Relaxed point defects in Al2VO4 (Imma)

Each is one defect in a periodic cell, named by the atoms that it adds and removes. Nearby atoms may have rearranged, and its site needn't be the most stable one. Unless it was free, the lattice is the bulk crystal's, which may come from another functional.

One V vacancy (Al32O64V15, net moment 1 μB), relaxed in r2SCAN+U:
111
Lattice="-5.6595 0 -8.1959 0 0 16.3919 0 11.7294 0" pbc="T T T"
O -5.632 5.859 -6.294
V -4.245 4.267 -6.147
O -5.657 8.798 -6.095
Al -5.65 7.261 -5.187
O -4.147 7.295 -4.2
O -4.155 10.297 -4.209
Al -2.906 0.045 -4.146
Al -2.834 5.85 -4.099
O -4.162 4.397 -4.015
O -4.129 1.457 -3.912
Al -2.898 2.879 -3.881
Al -5.633 1.403 -3.009
O -2.835 8.791 -2.488
O -2.813 0.033 -2.211
O -2.837 5.818 -2.21
O -2.82 2.931 -1.999
V -4.246 7.354 -2.049
V -1.415 7.353 -2.049
V -4.237 10.245 -2.044
V -1.415 10.239 -2.049
O -5.655 8.797 -1.601
Al -2.823 1.401 -1.085
Al -2.817 4.449 -1.078
O -4.348 1.453 -0.093
O -1.331 1.452 -0.051
O -4.341 4.395 -0.081
O -1.313 4.424 -0.087
Al -5.657 5.859 0.006
O -4.343 7.301 0.107
O -1.316 7.295 0.111
O -4.339 10.311 0.129
O -1.309 10.277 0.099
Al -0.008 8.811 0.238
Al -2.83 7.266 1.084
Al -2.802 10.345 1.083
O -0.008 2.896 1.654
O -5.643 5.871 1.9
O -0.073 11.724 1.907
V -4.245 1.488 2.049
V -4.245 4.314 2.049
V -1.41 4.366 2.035
O -2.829 8.804 1.997
V -1.29 1.526 2.065
O -2.775 0.031 2.196
O -2.846 5.871 2.198
O -2.773 2.871 2.454
Al -0.002 10.352 3.001
Al -2.828 8.801 3.854
O -4.147 7.301 3.991
O -1.51 7.294 3.986
O -4.151 10.311 3.969
O -1.516 10.286 3.993
Al -2.818 0.002 4.096
Al -2.832 5.859 4.092
O -1.478 1.447 4.176
O -4.141 1.453 4.191
O -4.148 4.395 4.179
O -1.512 4.41 4.181
Al -2.82 2.923 4.339
Al -0.005 4.452 5.179
O -2.834 8.797 5.699
O -2.818 0.038 5.968
O -2.828 5.817 5.979
O -0.018 2.935 6.11
V -4.243 7.354 6.147
V -1.415 7.357 6.147
V -4.252 10.245 6.142
V -1.415 10.232 6.147
O -2.811 2.935 6.184
O -0.012 0.038 6.326
O -5.652 5.818 6.308
O -0.002 5.817 6.315
O -5.654 8.791 6.586
Al -2.857 1.403 7.107
Al -2.825 4.452 7.115
O -4.36 1.457 8.01
Al -5.591 2.879 7.979
Al -0.01 2.923 7.955
O -1.352 1.447 8.118
O -4.328 4.397 8.113
O -1.318 4.41 8.113
Al -5.583 0.045 8.244
Al -0.011 0.002 8.198
Al -5.655 5.85 8.197
O -4.342 7.295 8.298
O -1.319 7.294 8.308
O -4.334 10.297 8.306
O -1.314 10.286 8.301
Al -0.002 8.801 8.44
Al -2.839 7.261 9.285
Al -2.828 10.352 9.292
O -0.056 2.871 9.84
O -0.055 0.031 10.098
V -1.539 1.526 10.229
O -2.833 8.798 10.193
V -1.42 4.366 10.259
O -0.001 8.804 10.297
O -2.857 5.859 10.392
O -2.757 11.724 10.387
O -2.822 2.896 10.64
Al 0 7.266 11.21
Al -0.027 10.345 11.211
Al -2.821 8.811 12.056
O -1.514 7.295 12.183
O -1.521 10.277 12.195
O -1.499 1.452 12.345
O -1.517 4.424 12.381
Al -0.007 1.401 13.379
Al -0.012 4.449 13.372
O -0.01 2.931 14.293
O -0.016 0.033 14.505
